Relaxed structures: amorphous SiO2/HfO2 with an oxide layer of 50% Ba and 50% Be

Each slab has the added oxide between SiO2 below and HfO2 above. Learned potentials melted, quenched and relaxed it. DFT then relaxed only its middle, for up to 12 steps.

A slab (Ba4Be4Hf24O104Si24), relaxed in r2SCAN:
160
Lattice="10.5 0 0 0 10.5 0 0 0 29" pbc="T T F"
O 6.974 1.133 5.394
O 1.548 0.157 5.618
O 4.211 0.313 5.575
O 9.504 0.503 5.584
O 8.792 3.213 5.584
Si 8.408 1.641 5.983
O 10.424 8.464 6.112
Si 5.689 0.572 6.245
O 9.564 5.928 6.232
Si 2.854 0.858 6.29
Si 0.152 10.073 6.277
O 3.076 2.492 6.365
Si 8.686 4.574 6.529
O 7.142 5.053 6.511
O 6.045 9.573 6.739
Si 9.586 7.378 7.009
O 4.683 4.481 7.127
O 8.088 7.968 7.108
O 5.433 1.809 7.281
Si 4.251 2.934 7.427
O 8.391 1.663 7.617
Si 5.97 5.375 7.574
O 5.741 6.997 7.653
Si 6.633 8.383 7.652
O 2.651 0.529 7.9
O 0.215 10.229 7.913
O 0.504 2.255 7.955
O 9.149 4.119 8.023
Si 9.465 2.589 8.419
Si 1.196 0.878 8.534
O 10.138 7.206 8.542
O 3.826 2.789 8.966
O 6.43 4.784 9.01
O 6.766 9.087 9.094
O 3.131 5.367 9.454
O 9.413 2.117 9.986
Si 0.242 6.822 10
O 0.959 0.589 10.112
Si 3.483 3.934 10.122
O 1.769 7.49 10.088
O 0.18 5.29 10.372
Si 7.121 9.795 10.492
O 8.733 10.141 10.538
Si 6.347 4.467 10.583
Si 3.049 6.601 10.554
O 4.521 7.352 10.598
Si 9.907 0.721 10.731
O 6.298 0.657 10.82
O 7.077 3.092 10.998
O 4.824 4.271 10.988
O 9.838 7.677 11.097
O 2.443 3.447 11.26
O 7.116 5.58 11.497
O 6.588 8.736 11.595
Si 5.122 8.098 11.929
Si 6.505 1.848 11.967
Ba 9.589 3.853 12
O 2.846 6.015 12.034
Ba 3.076 0.845 12.072
O 10.305 0.985 12.262
Be 2.33 4.629 12.335
O 3.977 8.99 12.546
Si 9.751 7.601 12.696
O 5.157 2.145 12.757
O 7.754 1.561 12.918
Si 7.069 6.09 13.052
O 0.317 6.486 13.213
O 5.656 6.986 13.15
O 8.305 7.107 13.245
O 10.15 9.018 13.35
Si 10.476 0.11 13.698
O 1.758 4.386 13.737
O 1.534 0.176 14.027
O 7.095 4.928 14.149
Be 8.144 1.408 14.385
Si 0.653 5.369 14.394
Ba 2.36 8.318 14.544
O 9.831 4.455 14.584
O 9.417 0.662 14.749
Be 5.309 7.531 14.668
O 5.556 9.006 14.843
Ba 4.816 3.517 15.05
O 7.521 2.271 15.519
O 4.462 6.626 15.519
O 0.985 6.301 15.643
O 4.541 0.86 15.939
Hf 8.347 4.058 15.873
Si 5.341 9.951 16.102
O 6.702 10.227 16.977
O 6.892 4.834 17.057
O 4.436 9.148 17.235
O 9.252 2.867 17.292
O 2.98 2.976 17.328
O 9.502 5.335 17.266
O 2.328 8.014 17.37
O 2.591 5.59 17.541
Hf 4.198 6.861 17.483
O 6.226 7.469 17.616
O 9.518 7.872 17.562
Hf 7.918 1.346 17.728
Hf 0.802 6.619 17.665
O 6.041 2.298 17.759
Hf 4.08 1.436 17.915
Hf 7.929 6.538 17.973
O 10 0.467 18.186
O 2.171 0.511 18.294
Be 0.812 1.265 18.474
O 4.653 5.194 18.739
Hf 2.711 4.14 18.91
Hf 6.07 9.176 18.907
Hf 6.189 3.924 18.983
Hf 9.649 3.963 18.99
Hf 2.772 9.223 18.979
Hf 9.492 9.242 19.05
O 0.781 5.212 19.165
O 7.74 10.379 19.17
O 0.825 2.594 19.34
O 4.538 10.496 19.316
O 7.961 2.592 19.448
O 7.911 5.159 19.404
O 4.311 7.874 19.444
O 0.874 8.212 19.424
O 4.307 2.777 19.527
O 7.859 7.913 19.516
O 2.617 3.838 21.123
O 6.128 3.836 21.126
O 9.624 3.838 21.126
O 2.62 9.085 21.118
O 6.128 9.085 21.12
O 9.623 9.086 21.119
O 2.619 1.309 21.318
O 6.125 1.308 21.315
O 9.621 1.309 21.32
O 2.623 6.558 21.318
O 6.121 6.556 21.314
O 9.62 6.557 21.319
Hf 0.87 2.425 21.609
Hf 4.372 2.422 21.602
Hf 7.873 2.426 21.607
Hf 0.87 7.672 21.6
Hf 4.373 7.672 21.603
Hf 7.872 7.674 21.601
Hf 2.62 5.086 22.71
Hf 6.121 5.088 22.709
Hf 9.621 5.087 22.712
Hf 2.62 10.333 22.705
Hf 6.123 10.337 22.705
Hf 9.621 10.334 22.706
O 0.87 0.98 23.135
O 4.372 0.981 23.127
O 7.871 0.983 23.134
O 0.873 3.79 23.085
O 4.368 3.791 23.073
O 7.876 3.792 23.084
O 0.87 6.234 23.133
O 4.373 6.234 23.136
O 7.867 6.235 23.132
O 0.874 9.037 23.075
O 4.372 9.04 23.073
O 7.874 9.04 23.076

A slab (Ba4Be4Hf24O104Si24), relaxed in r2SCAN:
160
Lattice="10.5 0 0 0 10.5 0 0 0 29" pbc="T T F"
O 3.003 5.303 5.361
O 2.218 7.992 5.394
O 0.328 6.162 5.594
O 0.389 10.054 5.631
O 3.007 0.001 5.923
O 3.948 2.685 5.914
Si 1.937 6.441 5.899
O 8.006 0.011 6.052
O 5.602 4.932 6.141
O 9.13 8.247 6.12
Si 4.059 4.326 6.207
Si 1.809 9.397 6.156
O 8.254 5.712 6.358
Si 9.46 9.825 6.415
Si 9.542 6.713 6.472
Si 3.913 1.186 6.633
O 5.473 0.71 6.789
Si 6.841 5.403 7.138
Si 6.946 0.243 7.295
O 2.064 6.485 7.524
O 3.537 4.511 7.687
O 1.465 8.93 7.719
O 9.767 10.467 7.905
O 6.519 6.773 7.961
O 10.076 6.903 7.998
O 3.166 1.264 8.079
O 7.665 1.368 8.246
O 7.048 4.171 8.193
O 6.835 9.361 8.165
Si 1.074 7.456 8.359
Si 9.141 1.09 8.921
Si 6.793 7.977 9.02
O 10.055 2.446 9.157
Si 3.516 4.187 9.25
O 4.931 3.414 9.521
O 4.055 9.85 9.488
Si 3.193 0.709 9.591
O 2.159 3.333 9.597
Si 6.495 3.854 9.732
O 1.079 7.235 9.949
O 8.091 7.624 9.941
O 1.673 0.379 10.047
O 3.472 5.584 10.065
O 8.771 0.146 10.151
Si 0.631 3.175 10.172
O 5.656 8.014 10.165
O 7.558 2.826 10.442
O 0.133 4.689 10.492
Si 4.539 8.994 10.763
O 3.853 1.509 10.871
O 6.351 4.995 10.905
Si 0.511 6.168 11.063
O 3.327 8.059 11.262
Si 3.264 6.449 11.419
O 0.683 2.234 11.519
Si 1.191 0.655 11.577
Si 8.276 7.485 11.554
Si 8.969 10.331 11.683
O 9.707 6.771 11.79
O 5.092 9.99 11.944
Si 7.562 2.438 12.046
O 1.811 6.042 12.05
O 0.012 10.135 11.978
Si 4.707 1.085 12.211
O 8.24 8.992 12.189
O 6.017 2.017 12.264
Si 6.041 5.598 12.403
O 4.472 6.118 12.426
O 7.109 6.829 12.445
O 8.373 1.08 12.464
O 2.255 0.299 12.668
O 8.049 3.553 13.047
O 4.192 1.357 13.721
O 6.014 4.901 13.838
Be 2.746 0.911 13.912
Ba 7.158 9.864 14.8
Hf 7.041 3.407 14.93
O 7.861 1.669 15.136
O 2.215 1.194 15.282
O 0.527 7.398 15.532
Ba 10.329 2.47 15.632
Ba 4.064 5.718 15.652
O 5.242 3.145 15.823
O 5.038 10.34 16.02
Hf 4.027 1.579 16.145
O 8.333 4.299 16.098
O 1.541 4.951 16.281
Be 0.608 6.111 16.27
Be 9.804 7.693 16.357
O 9.166 9.035 16.494
Ba 1.567 9.527 16.829
O 2.954 2.78 17.546
O 9.946 6.408 17.498
O 3.798 8.087 17.494
O 10.081 0.77 17.785
O 6.836 8.498 17.834
O 3.518 0.448 17.861
O 6.808 0.586 17.954
O 10.402 3.598 18.041
Hf 8.568 4.707 18.058
O 3.683 5.382 18.148
O 6.626 5.489 18.091
Hf 5.105 9.627 18.071
Hf 1.873 4.333 18.224
Hf 8.482 9.936 18.197
Be 5.163 4.761 18.812
O 8.242 3.083 19.147
O 1.545 8.177 19.061
O 5.165 3.179 19.165
Hf 3.393 7.133 19.276
Hf 3.219 1.73 19.417
Hf 10.365 1.925 19.41
Hf 6.785 7.121 19.388
O 8.816 8.4 19.447
Hf 6.671 1.898 19.492
Hf 10.413 7.176 19.481
O 5.06 8.307 19.685
O 1.67 3.055 19.768
O 1.53 5.756 19.771
O 8.64 5.844 19.826
O 1.53 0.603 19.86
O 5.033 0.554 19.897
O 8.608 0.635 19.935
O 5.14 5.836 19.983
O 6.829 1.734 21.549
O 10.33 1.735 21.549
O 3.332 6.981 21.536
O 6.835 6.984 21.535
O 10.339 6.981 21.533
O 3.332 1.733 21.552
O 3.335 4.451 21.735
O 6.833 4.454 21.728
O 10.334 4.453 21.733
O 3.333 9.706 21.74
O 6.832 9.707 21.744
O 10.335 9.707 21.737
Hf 1.584 0.322 22.032
Hf 5.083 0.323 22.036
Hf 8.584 0.323 22.033
Hf 1.585 5.568 22.016
Hf 5.084 5.57 22.015
Hf 8.584 5.572 22.014
Hf 3.334 2.986 23.134
Hf 6.833 2.989 23.129
Hf 10.332 2.987 23.131
Hf 3.333 8.229 23.124
Hf 6.834 8.232 23.125
Hf 10.335 8.23 23.121
O 1.579 1.688 23.506
O 5.085 1.691 23.509
O 8.581 1.693 23.505
O 1.584 4.131 23.549
O 5.085 4.135 23.55
O 8.581 4.137 23.548
O 1.583 6.932 23.492
O 5.087 6.938 23.487
O 8.586 6.939 23.487
O 1.583 9.375 23.553
O 5.08 9.378 23.559
O 8.587 9.379 23.554

A slab (Ba4Be4Hf24O104Si24), relaxed in r2SCAN:
160
Lattice="10.5 0 0 0 10.5 0 0 0 29" pbc="T T F"
O 2.867 2.865 5.535
O 5.545 3.432 5.501
O 0.218 3.483 5.497
O 0.972 0.906 5.633
O 7.656 1.917 5.57
O 0.403 8.743 5.69
O 8.999 10.304 5.69
O 10.279 6.094 5.807
O 8.203 4.44 5.906
Si 1.363 2.436 6.024
Si 7.058 3.302 6.118
O 2.228 7.192 6.22
Si 0.024 10.211 6.211
Si 9.795 4.607 6.257
Si 7.805 0.562 6.435
Si 4.264 2.882 6.381
Si 0.621 7.326 6.43
O 6.435 10.212 6.431
O 4.045 9.175 6.68
O 4.459 1.349 6.91
Si 3.308 7.849 7.228
Si 5.028 10.358 7.213
O 4.31 6.599 7.518
O 1.403 2.57 7.645
O 4.238 3.925 7.638
O 6.815 3.069 7.689
O 0.079 10.281 7.849
O 10.083 4.404 7.869
O 8.265 0.832 7.98
O 2.075 5.135 8.05
O 0.199 7.421 8.015
Si 3.682 5.298 8.272
Si 1.043 3.939 8.445
O 2.537 8.238 8.617
O 5.268 10.115 8.792
Si 9.358 0.05 8.901
Si 6.389 3.099 9.268
Si 1.092 7.997 9.289
O 8.729 9.163 9.479
O 4.927 2.43 9.629
O 3.996 5.589 9.828
O 1.27 3.539 9.945
O 6.661 4.59 9.902
O 7.405 2.108 10.036
O 0.809 9.404 10.09
O 9.745 1.032 10.163
O 2.599 0.72 10.261
O 1.168 6.694 10.264
Si 5.339 9.616 10.345
O 4.489 8.242 10.491
Si 3.921 1.629 10.649
O 7.907 6.888 10.701
Si 8.757 2.117 10.876
Si 8.218 8.517 10.915
Si 4.277 6.707 10.978
O 6.757 9.295 11.047
Si 7.017 5.605 11.142
Si 1.281 0.175 11.152
O 9.391 3.592 11.166
O 4.853 0.408 11.269
Si 1.699 3.219 11.455
O 3.309 2.833 11.571
O 5.617 6.199 11.75
Si 1.501 6.294 11.812
O 0.967 1.81 11.87
O 3.089 6.644 12.049
O 1.438 4.656 12.199
O 9.092 8.87 12.173
O 8.265 1.973 12.457
O 7.549 4.762 12.457
O 1.072 9.9 12.515
Si 8.719 3.623 12.712
O 0.521 7.119 12.706
Be 0.037 8.655 12.974
Ba 6.453 0.448 13.767
O 9.505 3.699 14.046
Ba 0.141 1.001 14.63
O 5.529 2.75 14.645
Ba 5.42 5.255 14.647
O 10.493 8.764 14.643
Ba 10.477 5.937 14.929
O 2.288 7.265 15.345
Be 1.517 8.721 15.343
O 2.257 10.191 15.332
O 8.27 10.22 15.3
O 8.245 7.294 15.356
Be 9.044 8.735 15.376
Be 5.354 2.241 16.023
O 6.615 1.789 16.885
O 6.678 5.174 16.938
O 1.494 1.85 17.048
O 4.106 1.976 16.952
O 3.961 5.185 17.02
O 9.176 1.825 17.126
O 1.427 5.123 17.064
O 1.362 8.736 17.103
O 6.693 8.775 17.131
O 9.238 8.777 17.131
O 9.181 5.168 17.166
O 3.914 8.746 17.204
Hf 2.626 6.996 17.282
Hf 7.88 7.013 17.306
Hf 2.588 10.43 17.259
Hf 7.915 10.471 17.334
Hf 7.921 3.51 17.509
Hf 2.594 3.516 17.56
Hf 0.056 1.733 18.645
Hf 5.278 5.274 18.613
Hf 5.3 8.745 18.63
Hf 5.285 1.709 18.693
Hf 0.048 5.259 18.675
Hf 0.043 8.737 18.671
O 1.16 0.016 18.796
O 6.436 0.066 18.827
O 1.169 6.966 18.802
O 6.397 6.951 18.794
O 6.428 3.482 18.864
O 3.897 0.124 19.03
O 1.165 3.489 18.989
O 9.143 0.016 19.062
O 3.881 3.5 19.115
O 9.126 3.494 19.122
O 3.909 6.93 19.068
O 9.141 7.003 19.056
O 5.036 1.756 20.764
O 10.287 1.757 20.765
O 5.038 5.258 20.766
O 10.289 5.258 20.767
O 5.038 8.756 20.766
O 10.288 8.756 20.765
O 2.509 1.755 20.96
O 7.76 1.754 20.959
O 2.509 5.253 20.961
O 7.76 5.253 20.961
O 2.51 8.752 20.961
O 7.759 8.754 20.961
Hf 3.623 0.004 21.248
Hf 8.873 0.004 21.248
Hf 3.623 3.503 21.249
Hf 8.875 3.503 21.249
Hf 8.874 7.005 21.249
Hf 3.624 7.003 21.25
Hf 1.037 1.752 22.349
Hf 6.287 1.752 22.349
Hf 6.287 8.752 22.349
Hf 1.037 5.252 22.352
Hf 6.288 5.252 22.351
Hf 1.038 8.751 22.351
O 4.991 0.007 22.722
O 10.242 0.006 22.722
O 4.992 3.506 22.721
O 10.241 3.506 22.723
O 4.991 7.006 22.724
O 10.241 7.008 22.725
O 2.183 0.002 22.771
O 7.433 0.002 22.772
O 2.183 3.502 22.775
O 7.433 3.502 22.773
O 2.182 7 22.774
O 7.432 7.002 22.773

A slab (Ba4Be4Hf24O104Si24), relaxed in r2SCAN:
160
Lattice="10.5 0 0 0 10.5 0 0 0 29" pbc="T T F"
O 1.528 5.65 5.429
O 10.086 7.745 5.528
O 2.357 2.89 5.63
O 7.409 8.107 5.617
O 4.692 8.739 5.57
O 2.846 0.21 5.678
O 0.362 1.265 5.704
O 2.122 8.178 6.049
O 3.949 4.829 6.054
Si 0.961 7.053 6.111
O 8.904 10.155 6.098
Si 1.901 1.433 6.192
Si 2.369 4.428 6.184
Si 8.849 8.543 6.25
O 8.444 2.309 6.33
O 6.804 4.389 6.343
Si 3.306 9.261 6.276
Si 5.981 8.136 6.38
Si 9.491 1.085 6.55
Si 5.364 5.053 6.824
O 5.612 6.641 6.864
Si 8.04 3.655 7.153
O 9.398 4.539 7.405
O 1.598 4.3 7.639
O 0.579 6.617 7.628
O 6.166 9.104 7.688
O 1.927 1.31 7.825
O 8.875 8.168 7.824
O 3.611 9.394 7.876
O 9.86 1.13 8.137
Si 0.256 5.11 8.143
O 5.057 4.369 8.255
O 7.438 3.297 8.63
Si 4.966 9.235 8.767
Si 0.757 1.27 8.941
Si 8.99 8.655 9.318
Si 6.051 3.746 9.412
O 5.058 0.06 9.605
O 0.484 2.686 9.68
O 8 9.898 9.701
O 0.149 5.175 9.751
O 4.84 7.953 9.789
O 10.496 9.072 9.808
O 1.567 0.503 10.12
O 5.385 2.474 10.174
O 8.593 7.366 10.207
O 2.321 8.012 10.371
O 6.264 4.811 10.626
Si 0.467 3.904 10.72
Si 5.119 1.039 10.853
Si 3.751 7.504 10.907
Si 1.017 8.665 11.032
O 3.594 5.952 11.22
Si 7.974 10.446 11.228
O 1.916 4.064 11.425
O 9.089 0.991 11.608
O 6.467 0.505 11.681
Si 2.046 0.694 11.671
O 3.693 0.952 11.684
Si 9 7.577 11.748
O 9.827 3.636 11.831
O 0.122 7.652 11.956
O 8.376 9.091 12.141
Si 5.955 4.618 12.23
O 1.601 9.688 12.176
Si 3.072 4.821 12.282
Be 10.045 1.943 12.403
O 4.159 8.129 12.381
O 1.14 1.687 12.549
O 4.466 3.954 12.467
O 8.414 6.468 12.675
Be 8.579 3.43 12.833
O 7.122 3.775 12.897
O 5.833 6.089 13.016
Si 5.054 7.442 13.532
O 2.486 5.224 13.72
Be 7.537 7.148 13.686
O 9.266 2.395 13.78
O 6.418 8.308 13.851
Ba 8.12 0.248 14.421
Ba 0.782 3.477 14.693
O 4.548 7.327 15.068
O 8.259 7.356 15.066
Ba 0.695 7.85 15.386
Be 8.39 5.973 15.77
Hf 6.414 7.787 16.016
O 9.74 5.332 16.072
O 6.874 5.621 16.104
O 9.93 9.934 16.13
O 6.604 9.755 16.344
Ba 3.504 5.209 16.804
O 1.048 3.604 17.404
O 2.32 8.811 17.497
O 8.438 1.503 17.706
O 1.326 6.403 17.65
O 5.289 7.021 17.669
O 8.129 7.195 17.686
O 4.746 1.369 17.797
Hf 10.017 0.083 17.939
Hf 6.622 0.339 18.023
O 1.432 0.915 17.954
Hf 10.345 5.072 17.996
Hf 6.803 5.544 18.088
O 5.518 4.115 18.379
O 8.348 4.36 18.433
Hf 3.241 10.358 18.358
O 5.232 9.57 18.745
O 8.051 9.739 18.9
O 10.433 8.931 19.005
Hf 1.447 2.579 19.238
O 3.063 3.715 19.171
Hf 1.586 7.716 19.199
Hf 4.711 2.65 19.395
Hf 8.617 2.625 19.436
Hf 8.655 7.934 19.42
Hf 4.778 7.785 19.488
O 10.362 3.763 19.657
O 10.108 1.263 19.825
O 6.689 1.658 19.786
O 3.239 6.521 19.805
O 10.2 6.529 19.771
O 3.059 9.053 19.85
O 3.144 1.261 19.907
O 6.691 6.758 19.878
O 1.43 2.495 21.52
O 4.931 2.494 21.522
O 8.434 2.497 21.521
O 1.433 7.743 21.519
O 4.932 7.744 21.517
O 8.432 7.746 21.519
O 1.436 5.218 21.716
O 4.934 5.217 21.716
O 8.434 5.219 21.715
O 1.438 10.469 21.717
O 4.934 10.467 21.717
O 8.434 10.469 21.716
Hf 3.187 1.083 22.007
Hf 6.684 1.083 22.006
Hf 10.186 1.082 22.004
Hf 3.185 6.332 22.003
Hf 6.684 6.333 22.003
Hf 10.185 6.333 22.002
Hf 1.435 3.746 23.105
Hf 4.934 3.747 23.106
Hf 8.435 3.747 23.104
Hf 1.435 8.996 23.104
Hf 4.934 8.995 23.104
Hf 8.433 8.997 23.103
O 3.182 2.454 23.476
O 6.684 2.454 23.476
O 10.185 2.45 23.477
O 3.185 4.895 23.533
O 6.685 4.895 23.53
O 10.185 4.892 23.527
O 3.186 7.704 23.473
O 6.683 7.703 23.474
O 10.183 7.701 23.474
O 3.185 10.144 23.535
O 6.684 10.144 23.532
O 10.185 10.141 23.527

A slab (Ba4Be4Hf24O104Si24), relaxed in r2SCAN:
160
Lattice="10.5 0 0 0 10.5 0 0 0 29" pbc="T T F"
O 2.196 9.582 5.351
O 3.457 1.497 5.49
O 4.907 9.695 5.509
O 2.229 6.995 5.636
O 3.56 4.339 5.733
O 10.252 8.343 5.866
Si 3.481 10.419 5.921
Si 1.383 8.343 6.07
O 7.583 8.795 6.121
Si 3.714 2.834 6.42
Si 2.72 5.62 6.4
O 10.402 2.577 6.631
Si 6.082 9.27 6.586
O 9.355 0.16 6.706
O 1.267 4.969 6.72
Si 9.071 9.065 6.777
O 5.261 2.635 6.94
O 6.335 0.138 7.401
Si 0.986 3.529 7.394
O 5.471 8.047 7.45
Si 9.438 1.567 7.487
O 2.467 2.821 7.517
O 7.912 2.169 7.64
O 3.667 6.087 7.646
O 3.37 10.364 7.561
O 1.453 8.596 7.676
Si 6.341 1.71 7.756
O 9.073 8.654 8.366
Si 4.519 7.212 8.458
Si 2.511 9.425 8.579
O 0.241 3.894 8.768
O 10.253 1.353 8.881
O 9.43 6.233 9.106
O 3.45 8.221 9.169
O 5.454 6.257 9.273
O 6.12 2.179 9.434
Si 8.981 7.646 9.646
O 1.732 10.194 9.741
Si 10.323 5.06 9.773
Si 0.431 0.689 10.208
O 7.543 7.339 10.343
O 1.066 5.843 10.48
Si 6.273 6.296 10.641
O 9.401 4.326 10.846
O 10.03 7.99 10.843
Si 6.332 2.975 10.904
O 6.433 4.645 10.895
O 1.344 1.784 11.045
O 9.814 0.098 11.125
Si 0.693 7.048 11.535
O 7.744 2.567 11.699
O 5.42 7.078 11.723
O 5.109 2.48 11.912
Ba 3.847 9.296 11.913
O 1.92 7.828 12.134
Si 8.97 3.564 12.187
Si 1.226 2.083 12.63
O 10.497 6.294 12.812
O 10.335 2.937 12.852
Ba 8.523 9.768 13.024
O 2.696 2.682 13.102
O 8.395 4.703 13.201
Si 4.293 2.224 13.356
O 0.983 0.712 13.499
Si 9.2 6.024 13.77
O 8.212 7.266 13.833
O 4.362 0.691 13.856
Ba 5.744 6.212 13.987
O 4.172 8.384 14.238
O 4.976 3.216 14.485
Ba 2.024 6.938 14.71
Si 0.584 0.509 15.071
O 7.546 2.518 15.057
O 9.939 5.646 15.163
O 6.769 10.32 15.216
O 9.487 0.496 15.304
O 1.141 9.544 15.473
Hf 4.912 9.684 15.478
Si 6.195 3.179 15.639
O 1.142 1.83 15.832
O 6.409 4.723 16.051
O 3.908 5.9 16.186
O 6.028 7.986 16.245
Hf 7.842 1.028 16.392
Be 0.872 8.881 16.809
O 5.968 2.172 16.939
Be 7.403 8.367 16.893
Be 3.374 4.768 17.029
Si 1.876 2.406 17.133
Hf 9.529 5.896 17.082
O 0.647 7.359 17.058
O 3.377 1.937 17.184
O 1.899 4.071 17.273
Hf 5.798 6.22 17.298
O 7.941 6.97 17.264
O 4.269 9.667 17.331
O 8.699 4.218 17.591
O 7.972 9.647 17.559
O 4.478 4.339 18.053
O 1.161 9.476 18.143
O 8.338 1.708 18.393
O 0.973 2.02 18.485
Hf 4.67 2.035 18.753
O 4.641 7.118 18.76
O 0.01 5.669 18.912
Be 9.79 1.815 19.07
O 6.566 5.438 19.142
Hf 1.097 7.453 19.116
O 5.955 0.476 19.164
Hf 4.615 9.274 19.244
Hf 7.88 3.901 19.331
Hf 1.232 4.142 19.437
O 3.353 0.607 19.542
Hf 7.865 10.225 19.479
O 2.447 5.83 19.593
Hf 1.412 0.053 19.71
Hf 4.428 5.334 19.752
O 9.894 0.481 19.853
O 6.192 2.994 19.942
O 6.505 8.667 19.937
O 9.857 3.206 19.964
O 3.078 3.283 19.954
O 10.06 8.231 19.989
O 2.696 8.575 19.971
O 1.14 4.401 21.593
O 4.639 4.4 21.594
O 8.142 4.402 21.593
O 1.14 9.649 21.575
O 4.637 9.648 21.575
O 8.139 9.649 21.577
O 1.142 1.878 21.784
O 4.644 1.875 21.783
O 8.143 1.878 21.785
O 1.14 7.123 21.776
O 4.642 7.123 21.778
O 8.141 7.123 21.776
Hf 2.893 2.992 22.079
Hf 6.393 2.992 22.08
Hf 9.892 2.994 22.079
Hf 2.891 8.241 22.059
Hf 6.392 8.24 22.059
Hf 9.892 8.239 22.06
Hf 1.142 0.403 23.163
Hf 4.643 0.402 23.162
Hf 8.143 0.403 23.164
Hf 1.141 5.659 23.172
Hf 4.641 5.66 23.173
Hf 8.141 5.66 23.174
O 2.889 4.368 23.548
O 6.391 4.368 23.548
O 9.89 4.368 23.548
O 2.893 9.615 23.528
O 6.39 9.614 23.526
O 9.894 9.612 23.527
O 2.893 1.553 23.599
O 6.394 1.552 23.602
O 9.892 1.552 23.601
O 2.89 6.809 23.593
O 6.391 6.81 23.595
O 9.891 6.809 23.595

A slab (Ba4Be4Hf24O104Si24), relaxed in r2SCAN:
160
Lattice="10.5 0 0 0 10.5 0 0 0 29" pbc="T T F"
O 2.8 1.732 5.33
O 3.78 4.45 5.423
O 2.109 9.531 5.562
O 5.702 6.305 5.678
O 2.849 6.98 5.755
Si 3.501 2.99 6.112
Si 4.111 5.93 6.074
O 8.087 7.658 6.148
Si 2.239 0.499 6.261
Si 1.842 8.138 6.404
O 0.204 7.961 6.46
O 4.866 2.257 6.602
O 8.111 5.045 6.551
Si 7.133 6.383 6.55
O 0.777 1.049 6.687
O 9.102 10.183 6.666
Si 9.228 8.556 6.918
O 8.94 2.442 6.975
Si 9.775 1.052 7.275
O 2.535 3.349 7.377
O 3.264 0.193 7.542
Si 8.142 3.76 7.576
O 4.159 5.885 7.698
O 6.579 3.515 7.854
O 2.259 8.384 7.973
Si 5.511 2.351 8.077
O 6.653 6.576 8.092
O 4.837 8.443 8.106
Si 3.508 9.333 8.436
Si 5.133 6.892 8.541
O 8.918 8.432 8.508
O 6.283 1.079 8.722
O 9.939 0.973 8.895
Si 2.794 3.078 8.946
O 4.367 2.756 9.145
O 8.663 4.085 9.087
O 1.907 1.791 9.421
O 2.358 4.335 9.841
Si 8.088 8.861 9.851
O 6.461 8.709 10.013
O 3.849 9.647 10.006
Si 0.527 1.241 10.071
O 4.811 6.636 10.094
Si 7 1.042 10.209
O 8.198 10.444 10.247
Si 7.869 4.04 10.511
O 6.377 4.669 10.66
O 7.563 2.439 10.791
Si 5.246 9.475 10.864
O 10.415 2.431 11.009
O 8.779 7.935 10.974
O 0.805 10.483 11.078
O 5.84 0.477 11.199
Si 5.258 5.654 11.313
Si 2.369 4.558 11.45
O 8.843 4.875 11.472
O 1.077 5.521 11.741
O 3.872 4.99 11.847
O 2.103 3.153 12.257
O 5.06 8.782 12.285
Si 10.096 5.294 12.413
Si 0.568 2.656 12.48
O 5.918 6.382 12.578
Si 8.922 8.059 12.572
Si 0.689 10.209 12.729
O 9.732 9.418 12.952
O 9.666 6.706 13.099
O 10.297 3.88 13.236
O 0.426 1.273 13.299
Si 5.879 7.822 13.349
O 7.494 8.302 13.316
O 1.804 9.419 13.482
Ba 7.584 0.856 13.966
O 5.329 7.985 14.793
Be 2.311 9.267 15.016
O 7.916 2.881 15.419
Ba 4.421 3.219 15.689
O 2.345 4.806 15.674
O 2.709 7.885 15.678
O 2.352 0.066 15.817
Ba 0.176 3.051 15.825
Be 4.254 7.787 15.902
Be 7.729 4.365 16.028
O 6.235 4.978 15.997
O 9.098 5.257 16.035
Ba 9.188 8.17 16.003
O 9.062 0.573 16.08
O 6.223 0.913 16.096
Be 7.746 1.63 16.391
Hf 2.421 6.148 17.046
O 4.453 7.019 17.228
O 0.501 6.906 17.446
O 7.703 6.893 17.746
Hf 2.392 0.179 17.758
O 0.506 9.5 17.774
O 4.269 9.64 17.8
O 7.772 1.613 17.933
O 0.569 4.348 17.912
O 7.699 4.271 17.913
O 4.132 4.578 17.879
Hf 5.975 5.625 17.895
O 7.679 9.565 17.907
O 3.617 1.785 17.995
Hf 5.973 0.327 18.055
O 0.824 1.55 18.09
Hf 9.41 5.561 18.056
Hf 9.465 0.389 18.245
O 2.493 7.081 19.093
Hf 4.195 3.201 19.347
Hf 0.699 8.145 19.286
Hf 4.187 8.235 19.3
O 5.826 1.85 19.397
Hf 7.624 2.966 19.437
Hf 0.544 3.088 19.433
Hf 7.641 8.169 19.389
O 5.835 7.073 19.467
O 9.47 7.071 19.527
O 9.393 1.826 19.707
O 2.389 9.611 19.724
O 5.93 4.362 19.795
O 5.925 9.583 19.831
O 9.409 9.575 19.845
O 2.375 3.875 19.91
O 9.377 4.346 19.855
O 0.65 3.136 21.503
O 4.151 3.135 21.499
O 7.65 3.134 21.501
O 0.649 8.386 21.499
O 4.151 8.384 21.5
O 7.65 8.384 21.501
O 0.65 0.412 21.697
O 4.151 0.411 21.696
O 7.651 0.412 21.697
O 0.652 5.663 21.694
O 4.151 5.662 21.698
O 7.652 5.661 21.697
Hf 2.4 4.55 21.985
Hf 5.901 4.549 21.985
Hf 9.401 4.549 21.985
Hf 2.399 9.799 21.982
Hf 5.901 9.799 21.984
Hf 9.399 9.8 21.984
Hf 0.651 1.885 23.085
Hf 4.151 1.885 23.083
Hf 7.651 1.886 23.085
Hf 0.651 7.134 23.083
Hf 4.151 7.135 23.084
Hf 7.652 7.134 23.084
O 2.4 0.738 23.508
O 5.9 0.739 23.509
O 9.401 0.741 23.509
O 2.404 3.179 23.457
O 5.897 3.18 23.458
O 9.397 3.181 23.459
O 2.399 5.989 23.509
O 5.901 5.989 23.509
O 9.403 5.989 23.509
O 2.399 8.43 23.455
O 5.9 8.429 23.457
O 9.399 8.429 23.457
